Relaxed structures from a DFT study of an S vacancy near the interface of amorphous HfO2 on monolayer WS2

They can include metastable forms and reference structures, such as a clean host or a free molecule. Learned potentials proposed many of the starting structures, and made any amorphous part.

A periodic cell (H16Hf92O192S63W32, charge -1, net moment 1 μB), relaxed in HSE06+D3(BJ):
395
Lattice="12.6809 10.9819 0 -12.6808 10.9819 0 0 0 19.6542" pbc="T T T"
S -3.387 4.102 1.528
S -1.716 6.814 1.543
S -4.983 6.854 1.504
S 7.644 6.86 1.498
S -0.151 9.531 1.538
S -9.746 9.622 1.521
S -6.588 9.612 1.533
S -3.376 9.597 1.534
S 2.918 9.554 1.545
S 9.263 9.621 1.525
S -5.012 12.341 1.5
S -1.806 12.329 1.53
S 1.348 12.329 1.529
S 4.496 12.337 1.532
S 7.67 12.345 1.512
S -8.2 12.369 1.529
S 10.869 12.365 1.546
S -6.621 15.097 1.509
S -3.409 15.075 1.505
S -0.232 15.076 1.51
S 2.924 15.083 1.539
S 6.091 15.088 1.516
S -1.83 17.826 1.485
S 1.35 17.835 1.507
S 4.498 17.854 1.541
S -0.227 20.601 1.496
S 1.34 1.39 1.551
S -0.19 4.147 1.555
S 2.854 4.181 1.579
S 4.388 6.882 1.569
S 6.065 9.6 1.551
W -5.013 14.18 3.042
W -3.433 16.921 3.033
W -0.242 16.917 3.047
W -1.813 19.66 3.031
W -0.238 0.442 3.083
W -1.812 3.209 3.098
W 1.329 3.205 3.136
W -6.577 5.944 3.061
W -3.399 5.939 3.061
W 6.063 5.944 3.061
W 2.825 5.995 3.138
W -8.169 8.697 3.08
W -4.998 8.681 3.056
W -1.773 8.658 3.059
W 4.491 8.693 3.119
W 7.664 8.68 3.06
W -9.764 11.441 3.091
W -6.597 11.443 3.068
W -3.419 11.435 3.057
W -0.226 11.404 3.079
W 2.921 11.424 3.094
W 6.089 11.434 3.082
W 9.257 11.443 3.067
W -8.189 14.199 3.083
W -1.823 14.176 3.066
W 1.34 14.166 3.083
W 4.513 14.174 3.079
W 7.682 14.179 3.058
W 2.925 16.921 3.076
W 1.346 19.666 3.053
W -0.172 5.908 3.163
W 1.407 8.641 3.152
S 1.326 1.342 4.648
S -3.423 4.122 4.618
S -1.832 6.848 4.623
S 4.491 6.838 4.647
S 7.669 6.848 4.596
S -4.989 6.858 4.605
S -9.762 9.594 4.625
S -6.573 9.608 4.624
S -3.392 9.575 4.568
S -0.222 9.577 4.624
S 6.109 9.603 4.645
S 9.275 9.574 4.569
S -1.84 12.336 4.613
S 1.325 12.334 4.626
S 10.834 12.339 4.628
S -8.173 12.362 4.631
S -5.008 12.36 4.604
S 4.509 12.352 4.636
S 7.674 12.359 4.62
S -6.584 15.102 4.604
S -3.427 15.098 4.595
S -0.246 15.104 4.613
S 2.932 15.093 4.632
S 6.105 15.101 4.612
S -1.847 17.829 4.573
S 1.337 17.836 4.61
S 4.521 17.838 4.619
S -0.237 20.553 4.593
S -0.257 4.112 4.69
S 2.937 4.146 4.667
S 1.329 6.869 4.738
S 2.926 9.617 4.681
H -3.651 10.113 6.678
H 9.022 10.097 6.688
H -1.378 7.439 6.905
H -1.391 18.418 6.922
H -3.694 3.402 7.152
O 2.473 13.019 7.25
H -3.701 14.395 7.154
O -0.804 10.67 7.297
O 11.872 10.655 7.281
O -10.209 13.028 7.258
O -0.649 2.568 7.376
H 6.278 5.439 7.448
O -0.551 7.522 7.388
O -3.55 10.779 7.363
O 9.128 10.767 7.367
O -0.646 13.562 7.362
O -0.544 18.5 7.369
Hf -1.98 12.182 7.55
H 6.282 16.417 7.455
O 1.576 4.766 7.647
O -5.975 6.298 7.578
O 6.711 6.296 7.574
Hf 10.698 12.172 7.55
O 1.58 15.75 7.637
O 3.62 6.616 7.676
O 3.617 17.605 7.665
O -8.395 9.802 7.846
O -7.371 14.869 7.822
O 5.31 14.869 7.82
O 4.287 9.796 7.852
O -3.765 13.808 7.921
O 8.919 13.797 7.918
O -10.795 9.782 7.981
O 1.887 9.779 7.986
Hf 3.575 4.728 8.306
Hf -9.607 11.508 8.339
Hf 3.075 11.503 8.337
O -7.531 12.081 8.281
O 5.153 12.076 8.278
Hf 3.578 15.717 8.304
Hf 1.021 2.861 8.364
O -1.691 5.005 8.363
Hf -0.047 9.292 8.424
Hf 1.026 13.842 8.352
O -1.695 15.993 8.361
Hf -0.047 20.271 8.421
O -5.141 8.984 8.506
O 7.541 8.975 8.512
Hf 0.083 5.829 8.586
Hf 0.084 16.808 8.583
Hf -9.45 8.23 8.651
Hf 3.231 8.225 8.656
Hf -6.113 13.583 8.681
Hf 6.57 13.578 8.677
Hf -6.724 10.221 8.865
Hf 5.959 10.216 8.865
O 1.273 7.521 9.09
O 1.271 18.504 9.082
O 1.04 1.12 9.324
Hf 7.18 7.043 9.282
Hf -5.496 7.054 9.279
O -5.204 11.662 9.268
O 7.479 11.657 9.269
O 1.039 12.106 9.322
O -1.996 8.847 9.433
Hf -3.599 10.06 9.419
Hf 9.083 10.052 9.422
O -1.993 19.822 9.428
O -3.597 6.429 9.457
O -2.249 11.713 9.45
O 10.437 11.702 9.451
O -3.596 17.412 9.459
O 2.948 3.213 9.617
Hf -3.085 4.405 9.626
O -7.403 8.086 9.592
O 5.278 8.078 9.597
O 2.949 14.198 9.609
O -5.216 15.373 9.591
Hf -3.088 15.389 9.626
O 7.47 15.362 9.587
O 0.545 4.261 9.913
O 0.545 15.242 9.905
O 3.698 5.539 10.199
O 3.699 16.524 10.194
O -9.526 11.161 10.344
O 3.152 11.163 10.343
O 0.428 9.71 10.379
O 0.429 20.692 10.377
O -0.5 6.548 10.472
O -6.743 13.524 10.549
O 5.939 13.52 10.545
O -0.498 17.529 10.469
O -1.592 3.194 10.611
O -1.593 14.178 10.607
O 3.044 8.287 10.779
O -6.905 10.567 10.799
O 5.774 10.564 10.798
O 3.043 19.27 10.774
O -4.247 8.54 10.874
O 8.439 8.537 10.879
Hf -2.48 7.352 10.957
O -4.145 13.627 11.047
O 8.538 13.621 11.048
Hf -2.479 18.332 10.96
O -6.205 6.216 11.098
O 6.475 6.218 11.109
Hf 0.865 7.947 11.2
Hf -11.518 11.509 11.214
Hf 1.161 11.509 11.211
Hf 0.865 18.929 11.197
Hf 4.602 6.974 11.322
O -3.822 10.926 11.331
O 8.861 10.922 11.333
Hf 10.291 12.546 11.339
Hf -2.392 12.55 11.339
Hf 4.604 17.96 11.314
O -2.434 5.344 11.395
Hf -5.593 12.049 11.45
Hf 7.089 12.045 11.447
O -2.434 16.325 11.397
Hf 2.947 3.991 11.486
Hf 2.95 14.973 11.48
Hf -5.844 15.14 11.586
Hf 6.839 15.137 11.58
Hf -0.494 15.655 11.65
Hf -0.495 4.675 11.655
Hf -8.651 10.195 11.882
Hf 4.027 10.193 11.88
O 1.506 5.413 11.993
O 1.507 16.392 11.987
O 1.793 2.3 12.126
O -1.054 8.26 12.147
O 1.793 13.283 12.12
O -1.052 19.242 12.146
O -0.648 0.768 12.215
O -0.65 11.754 12.213
O 4.884 4.242 12.323
O 4.887 15.219 12.316
O -7.47 8.599 12.511
O 5.209 8.6 12.513
O -10.613 10.239 12.509
O 2.065 10.239 12.509
Hf -4.42 9.301 12.785
Hf 8.264 9.299 12.788
O -3.407 7.402 13.014
O -3.404 18.382 13.018
O 1.518 18.863 13.049
O -4.494 4.683 13.061
O 1.516 7.881 13.053
O -8.133 11.619 13.066
O 4.547 11.616 13.065
O -5.821 13.415 13.068
O 6.86 13.413 13.066
O -4.496 15.667 13.066
O 3.763 6.54 13.171
O -5.552 10.875 13.201
O 7.129 10.872 13.198
O 3.763 17.521 13.158
O -2.876 12.686 13.32
O 9.808 12.682 13.32
O -0.37 3.592 13.392
O -0.371 14.573 13.386
O -2.728 9.836 13.542
O 9.956 9.834 13.546
O 2.785 4.03 13.712
O -0.487 6.161 13.685
O 2.789 15.01 13.707
O -0.486 17.143 13.68
Hf 1.787 6.074 14.013
Hf 1.791 17.056 14.005
Hf -1.628 7.952 14.077
Hf -1.624 18.933 14.079
Hf 1.328 2.604 14.168
O -6.652 5.963 14.217
O 6.027 5.967 14.227
Hf -1.5 11.352 14.154
Hf 11.183 11.351 14.157
Hf 1.328 13.585 14.162
Hf -4.14 14.011 14.31
Hf 8.543 14.008 14.305
Hf -4.619 6.295 14.423
Hf -7.654 7.748 14.356
Hf 5.028 7.755 14.36
O -5.495 8.32 14.414
O 7.188 8.321 14.417
Hf 1.607 9.45 14.405
Hf -4.619 17.278 14.429
Hf 1.611 20.432 14.403
Hf 4.641 4.487 14.477
Hf -6.776 11.888 14.469
Hf 5.906 11.884 14.466
Hf 4.646 15.462 14.467
O -0.427 9.596 14.553
O -0.423 20.577 14.552
O -10.97 11.525 14.691
O 1.707 11.525 14.688
O -9.117 9.101 14.858
O 3.559 9.1 14.862
Hf -1.108 4.792 15.201
O -2.673 6.192 15.159
O -7.886 13.498 15.163
O 4.797 13.494 15.158
Hf -1.106 15.774 15.195
O -2.672 17.171 15.161
O 0.95 15.546 15.342
O -0.235 1.765 15.366
O 0.946 4.565 15.352
O 1.349 7.539 15.398
O -0.235 12.751 15.362
O 1.358 18.52 15.393
O -2.487 3.283 15.474
O -4.855 4.544 15.535
O 3.435 5.838 15.506
O -2.486 14.268 15.473
O -4.858 15.528 15.542
O 3.447 16.826 15.491
O -5.152 12.785 15.563
O 7.532 12.781 15.559
O -6.968 10.309 15.685
O 5.713 10.304 15.68
O -2.488 11.529 15.828
O 10.193 11.526 15.831
O -2.724 8.716 15.898
O 9.969 8.713 15.901
O 2.267 2.597 16.133
O 2.27 13.578 16.125
O -7.434 7.814 16.385
O 5.243 7.815 16.39
O -0.69 6.528 16.471
O -4.825 6.949 16.502
O 7.855 6.952 16.506
O -0.683 17.513 16.46
Hf -5.61 8.909 16.611
Hf 7.064 8.909 16.616
O -7.39 15.506 16.62
O 5.296 15.503 16.612
O -11.026 9.674 16.66
O 1.649 9.677 16.66
Hf -11.389 11.708 16.735
Hf 1.29 11.709 16.733
Hf -8.782 9.512 16.868
Hf 3.893 9.511 16.871
Hf -1.449 2.09 17.057
Hf -2.498 7.126 17.14
Hf -1.45 13.075 17.054
Hf -8.443 13.446 17.123
Hf 4.241 13.442 17.117
Hf -2.49 18.104 17.141
O -0.845 4.076 17.179
O -4.597 10.53 17.178
O 8.086 10.524 17.179
O -0.841 15.063 17.175
Hf 1.23 3.988 17.323
Hf 0.834 7.728 17.272
O -9.334 11.52 17.318
O 3.345 11.521 17.316
Hf 1.235 14.968 17.311
Hf 0.842 18.708 17.267
Hf -5.466 5.078 17.353
Hf -2.413 10.191 17.37
Hf 10.271 10.188 17.373
O -0.606 11.12 17.425
O 12.078 11.114 17.428
Hf -5.474 16.066 17.359
Hf 3.803 5.991 17.481
Hf -4.93 12.546 17.532
Hf 7.755 12.541 17.527
Hf 3.813 16.972 17.466
O 3.059 7.917 17.818
O 3.069 18.897 17.819
O 1.636 5.926 17.89
O -1.059 8.473 17.948
O -6.875 12.562 17.939
O 5.809 12.558 17.934
O 1.648 16.904 17.868
O 0.557 2.213 18.028
O 0.56 13.199 18.026
O -1.048 19.445 17.956
O 3.253 4.001 18.067
O 3.259 14.983 18.058
O -3.509 5.668 18.248
O -7.032 9.463 18.159
O 5.644 9.473 18.16
O -2.933 12.266 18.203
O 9.75 12.257 18.206
O -4.854 14.428 18.158
O 7.832 14.422 18.154
O -3.507 16.649 18.249
O -3.695 8.529 18.281
O 8.998 8.526 18.285
O -7.004 6.074 18.535
O 5.665 6.073 18.549
H -6.851 10.333 18.533
H 5.82 10.346 18.529
H -3.139 4.903 18.695
H -3.142 15.873 18.679
H -6.843 6.8 19.142
H 5.813 6.77 19.192
H -3.79 8.423 19.229
H 8.895 8.407 19.231

A periodic cell (H16Hf92O192S63W32, charge -2), relaxed in HSE06+D3(BJ):
395
Lattice="12.6809 10.9819 0 -12.6808 10.9819 0 0 0 19.6542" pbc="T T T"
S 1.352 1.46 1.549
S -3.379 4.144 1.542
S -4.986 6.895 1.505
S -1.739 6.857 1.535
S 7.681 6.9 1.498
S 4.46 6.955 1.548
S -0.138 9.512 1.537
S -3.374 9.627 1.533
S 2.974 9.56 1.516
S 6.11 9.646 1.547
S -9.735 9.673 1.511
S -6.582 9.659 1.529
S 9.292 9.668 1.517
S -1.793 12.348 1.524
S 1.359 12.34 1.513
S -8.189 12.425 1.526
S -5.002 12.38 1.497
S 4.516 12.363 1.524
S 7.691 12.387 1.513
S 10.888 12.423 1.548
S -6.6 15.138 1.516
S -3.387 15.106 1.503
S -0.218 15.101 1.5
S 2.937 15.11 1.528
S 6.101 15.121 1.514
S -1.806 17.862 1.477
S 1.363 17.873 1.495
S 4.505 17.895 1.533
S -0.207 20.652 1.487
S -0.204 4.252 1.593
S 2.888 4.283 1.609
W -4.992 14.218 3.042
W -0.222 16.948 3.036
W -3.4 16.955 3.03
W -1.787 19.701 3.021
W 1.362 19.708 3.04
W -0.219 0.493 3.079
W -1.807 3.256 3.116
W 1.335 3.276 3.133
W -6.58 5.981 3.057
W -3.412 5.983 3.075
W 6.106 5.992 3.065
W 1.484 8.564 3.084
W -8.164 8.741 3.072
W -5.001 8.724 3.057
W -1.798 8.666 3.072
W 4.556 8.735 3.123
W 7.702 8.723 3.058
W -0.21 11.412 3.064
W 2.937 11.439 3.074
W -9.754 11.494 3.083
W -6.59 11.488 3.065
W -3.411 11.467 3.053
W 6.114 11.471 3.081
W 9.281 11.486 3.066
W -8.17 14.248 3.091
W -1.804 14.198 3.059
W 1.354 14.186 3.067
W 4.523 14.202 3.071
W 7.688 14.218 3.063
W 2.933 16.953 3.063
W -0.251 6.017 3.219
W 2.933 6.136 3.16
S 1.342 1.406 4.638
S -3.427 4.158 4.631
S -5.008 6.9 4.608
S 7.714 6.889 4.597
S -9.754 9.643 4.614
S -3.397 9.615 4.573
S -0.163 9.563 4.581
S 2.926 9.626 4.647
S 9.31 9.616 4.564
S -6.575 9.653 4.621
S -1.817 12.349 4.605
S 1.341 12.345 4.603
S -8.165 12.408 4.63
S -4.996 12.397 4.602
S 4.515 12.374 4.625
S 7.693 12.397 4.621
S 10.851 12.38 4.634
S -6.559 15.141 4.605
S -3.4 15.128 4.591
S -0.225 15.129 4.6
S 2.939 15.12 4.619
S 6.104 15.135 4.609
S -1.816 17.867 4.564
S 1.352 17.874 4.597
S 4.519 17.878 4.61
S -0.214 20.598 4.583
S -0.246 4.154 4.695
S 2.952 4.202 4.662
S -1.886 6.895 4.665
S 1.347 6.88 4.75
S 4.568 6.894 4.676
S 6.156 9.652 4.654
H -3.661 10.122 6.666
H 9.017 10.093 6.683
H -1.345 7.432 6.865
H -1.348 18.417 6.875
H -3.706 3.393 7.146
H -3.709 14.39 7.15
O -0.798 10.665 7.298
O 11.874 10.651 7.289
O -10.203 13.026 7.271
O 2.479 13.016 7.256
O -0.654 2.564 7.401
O -0.545 7.512 7.395
O -3.548 10.773 7.366
O 9.126 10.754 7.37
O -0.645 13.562 7.371
H -6.4 16.416 7.434
O -0.527 18.496 7.369
Hf -1.976 12.176 7.534
Hf 10.695 12.167 7.539
H 6.284 16.409 7.452
O -5.979 6.29 7.586
O 6.717 6.287 7.574
O 1.583 15.744 7.641
O 1.575 4.757 7.656
O 3.628 6.604 7.679
O 3.621 17.598 7.67
O -7.366 14.859 7.824
O 5.313 14.859 7.823
O -8.393 9.793 7.851
O 4.289 9.785 7.855
O -3.77 13.81 7.922
O 8.912 13.793 7.918
O -10.792 9.774 7.987
O 1.891 9.77 7.991
Hf 3.575 4.715 8.297
Hf -9.604 11.502 8.342
Hf 3.078 11.493 8.334
O -7.527 12.074 8.285
O 5.156 12.066 8.278
Hf 3.581 15.709 8.302
Hf 1.022 2.854 8.371
O -1.69 4.996 8.371
Hf -0.044 9.283 8.417
Hf 1.03 13.835 8.353
O -1.691 15.988 8.365
Hf -0.044 20.266 8.422
O -5.139 8.977 8.508
O 7.543 8.964 8.517
Hf 0.084 5.822 8.585
Hf 0.087 16.803 8.583
Hf -9.447 8.222 8.655
Hf 3.234 8.213 8.654
Hf -6.108 13.577 8.679
Hf 6.573 13.569 8.675
Hf -6.721 10.215 8.866
Hf 5.962 10.206 8.863
O 1.279 7.509 9.095
O 1.276 18.495 9.09
O 1.045 1.111 9.33
Hf -5.494 7.049 9.281
Hf 7.181 7.031 9.281
O 7.48 11.647 9.271
O -5.202 11.655 9.27
O 1.042 12.1 9.323
O -1.993 8.843 9.436
Hf 9.086 10.044 9.421
Hf -3.594 10.056 9.413
O -2.251 11.713 9.441
O 10.431 11.7 9.446
O -1.989 19.815 9.432
O -3.596 6.421 9.459
O -3.594 17.405 9.46
O 2.953 3.205 9.622
Hf -3.084 4.396 9.628
O -7.401 8.079 9.597
O 5.28 8.066 9.597
O 2.953 14.194 9.612
O -5.215 15.37 9.594
Hf -3.087 15.382 9.624
O 7.471 15.354 9.59
O 0.549 4.253 9.923
O 0.55 15.236 9.909
O 3.698 5.533 10.196
O 3.7 16.52 10.195
O -9.522 11.154 10.348
O 3.155 11.157 10.342
O 0.43 9.702 10.377
O 0.432 20.683 10.381
O -0.5 6.542 10.472
O -6.738 13.517 10.549
O 5.941 13.51 10.545
O -0.498 17.522 10.47
O -1.592 3.188 10.617
O -1.59 14.173 10.606
O 3.048 8.282 10.78
O -6.902 10.559 10.801
O 5.776 10.554 10.797
O 3.047 19.263 10.779
O -4.245 8.533 10.874
O 8.441 8.528 10.882
Hf -2.478 7.347 10.956
O -4.141 13.62 11.044
O 8.539 13.612 11.049
Hf -2.477 18.325 10.96
O -6.202 6.209 11.101
O 6.477 6.21 11.113
Hf 0.867 7.939 11.2
Hf -11.515 11.501 11.217
Hf 1.163 11.501 11.209
Hf 0.867 18.92 11.199
Hf 4.603 6.964 11.32
O -3.818 10.919 11.329
O 8.863 10.913 11.333
Hf -2.389 12.543 11.333
Hf 10.292 12.536 11.336
Hf 4.608 17.951 11.317
O -2.434 5.339 11.397
Hf -5.589 12.042 11.448
Hf 7.09 12.036 11.447
O -2.433 16.318 11.398
Hf 2.945 3.989 11.484
Hf 2.948 14.969 11.479
Hf -5.844 15.133 11.587
Hf 6.84 15.127 11.58
Hf -0.493 15.649 11.649
Hf -0.495 4.67 11.656
Hf -8.648 10.185 11.883
Hf 4.028 10.183 11.877
O 1.505 5.411 11.996
O 1.508 16.39 11.989
O 1.794 2.292 12.129
O -1.052 8.252 12.149
O 1.795 13.276 12.12
O -1.051 19.233 12.149
O -0.648 0.76 12.214
O -0.649 11.747 12.21
O 4.883 4.235 12.321
O 4.886 15.213 12.314
O -7.465 8.591 12.512
O 5.21 8.591 12.513
O -10.61 10.231 12.512
O 2.067 10.232 12.508
Hf -4.419 9.292 12.784
Hf 8.265 9.289 12.789
O -3.406 7.394 13.014
O -3.403 18.373 13.02
O -4.493 4.674 13.061
O 1.518 7.875 13.054
O -8.131 11.607 13.07
O 4.55 11.604 13.065
O -5.819 13.407 13.068
O 6.861 13.404 13.065
O -4.494 15.659 13.066
O 1.519 18.857 13.052
O 3.763 6.532 13.169
O -5.548 10.869 13.201
O 7.131 10.864 13.199
O 3.765 17.515 13.16
O -2.874 12.68 13.316
O 9.809 12.673 13.319
O -0.369 3.586 13.393
O -0.369 14.568 13.386
O -2.727 9.829 13.54
O 9.956 9.825 13.547
O 2.784 4.025 13.713
O -0.487 6.156 13.689
O 2.789 15.005 13.707
O -0.484 17.137 13.684
Hf 1.787 6.069 14.015
Hf 1.791 17.05 14.008
Hf -1.628 7.946 14.079
Hf -1.624 18.926 14.082
Hf 1.327 2.599 14.169
O -6.65 5.956 14.215
O 6.028 5.959 14.223
Hf -1.5 11.346 14.152
Hf 11.183 11.344 14.158
Hf 1.329 13.579 14.161
Hf -4.139 14.003 14.31
Hf 8.543 13.999 14.306
Hf -4.617 6.286 14.424
Hf -7.651 7.742 14.358
Hf 5.028 7.746 14.36
O -5.493 8.311 14.414
O 7.189 8.311 14.417
Hf 1.608 9.444 14.406
Hf -4.619 17.269 14.43
Hf 1.612 20.425 14.406
Hf 4.64 4.481 14.477
O -0.427 9.591 14.55
Hf -6.774 11.878 14.472
Hf 5.907 11.874 14.467
Hf 4.646 15.456 14.468
O -0.422 20.57 14.552
O -10.971 11.517 14.691
O 1.708 11.519 14.686
O -9.116 9.091 14.86
O 3.559 9.091 14.863
Hf -1.108 4.785 15.205
O -2.672 6.184 15.16
O -7.888 13.488 15.159
O 4.796 13.485 15.154
Hf -1.105 15.767 15.197
O -2.671 17.163 15.163
O 0.951 15.54 15.342
O -0.236 1.757 15.364
O 0.947 4.558 15.354
O 1.343 7.534 15.399
O -0.235 12.745 15.358
O 1.356 18.513 15.396
O -2.486 3.275 15.472
O -4.855 4.535 15.533
O 3.437 5.836 15.504
O -2.485 14.261 15.471
O -4.858 15.52 15.541
O 3.447 16.819 15.492
O -5.15 12.777 15.564
O 7.533 12.772 15.559
O -6.967 10.297 15.685
O 5.713 10.295 15.681
O -2.487 11.521 15.824
O 10.193 11.516 15.83
O -2.725 8.706 15.895
O 9.97 8.704 15.902
O 2.264 2.589 16.132
O 2.269 13.571 16.123
O -7.433 7.803 16.385
O 5.243 7.806 16.388
O -0.69 6.516 16.479
O -4.823 6.938 16.5
O 7.855 6.941 16.505
O -0.683 17.505 16.465
Hf -5.607 8.897 16.618
Hf 7.064 8.896 16.623
O -7.39 15.498 16.61
O 5.296 15.496 16.605
O -11.026 9.666 16.661
O 1.65 9.671 16.659
Hf -11.389 11.7 16.735
Hf 1.291 11.702 16.732
Hf -8.779 9.505 16.87
Hf 3.895 9.503 16.873
Hf -1.449 2.08 17.058
Hf -2.498 7.12 17.145
Hf -1.449 13.067 17.052
Hf -8.444 13.439 17.12
Hf 4.241 13.436 17.114
Hf -2.49 18.097 17.144
O -0.845 4.066 17.178
O -4.596 10.522 17.172
O 8.085 10.514 17.175
O -0.84 15.055 17.173
Hf 1.229 3.98 17.327
Hf 0.835 7.721 17.276
O -9.333 11.511 17.314
O 3.346 11.515 17.311
Hf 1.236 14.961 17.312
Hf 0.842 18.701 17.272
Hf -5.462 5.067 17.356
Hf -2.411 10.184 17.371
Hf 10.27 10.181 17.378
O -0.604 11.114 17.419
O 12.078 11.104 17.424
Hf -5.473 16.057 17.362
Hf 3.802 5.982 17.483
Hf -4.931 12.536 17.536
Hf 7.753 12.529 17.53
Hf 3.815 16.965 17.468
O 3.057 7.908 17.81
O 3.069 18.889 17.817
O 1.637 5.918 17.885
O -1.06 8.472 17.937
O -6.876 12.556 17.932
O 5.808 12.554 17.928
O 1.65 16.897 17.867
O 0.554 2.202 18.025
O 0.56 13.192 18.021
O -1.049 19.438 17.956
O 3.252 3.992 18.06
O 7.837 14.41 18.148
O 3.26 14.976 18.053
O -3.513 5.661 18.245
O -7.03 9.445 18.159
O 5.643 9.455 18.159
O 9.751 12.242 18.204
O -2.931 12.255 18.197
O -4.849 14.418 18.152
O -3.509 16.642 18.247
O -3.696 8.525 18.279
O 8.994 8.518 18.285
O 5.663 6.052 18.541
O 5.678 17.036 18.532
H -6.848 10.3 18.564
H 5.821 10.311 18.564
H -3.146 4.923 18.737
H -3.149 15.88 18.706
H -6.846 6.734 19.192
H -3.787 8.424 19.229
H 8.88 8.392 19.229
H 5.78 6.679 19.261
